Relaxed surfaces of DyRu3B2 (P6/mmm)

Miller indices refer to the conventional cell with roughly a = 5.5 Å, c = 3.0 Å. A slab's termination, or an adsorbate's site, needn't be the most stable one. Unless it was free, the lattice is the bulk crystal's, which may come from another functional.

A (10-10) slab with N added as an adsorbate (B8Dy4NRu12), relaxed in RPBE with the first 12 atoms held:
25
Lattice="-6.0851 0 0 -3.0425 -5.532 0 0 0 23.3247" pbc="T T F"
B -6.085 -2.766 6.909
B -3.043 -2.766 6.909
Ru -7.606 -4.165 7.197
Ru -4.564 -4.165 7.197
Ru -4.564 -1.367 7.197
Ru -1.521 -1.367 7.197
B -3.043 0 8.026
B 0 0 8.026
Dy -6.085 -2.766 9.614
Dy -3.043 -2.766 9.614
Ru -4.564 0 9.614
Ru -1.521 0 9.614
B -6.085 -0.024 11.208
B -3.043 -0.005 11.202
Ru -7.622 -4.139 11.987
Ru -4.548 -4.139 11.987
Ru -4.569 -1.423 12.003
Ru -1.517 -1.423 12.003
B -3.043 -2.753 12.82
B -6.085 -2.811 12.911
Dy -6.085 -5.377 13.984
Dy -6.085 -0.267 14.18
Ru -4.432 -2.857 14.465
Ru -1.653 -2.857 14.465
N -3.043 -3.544 15.504
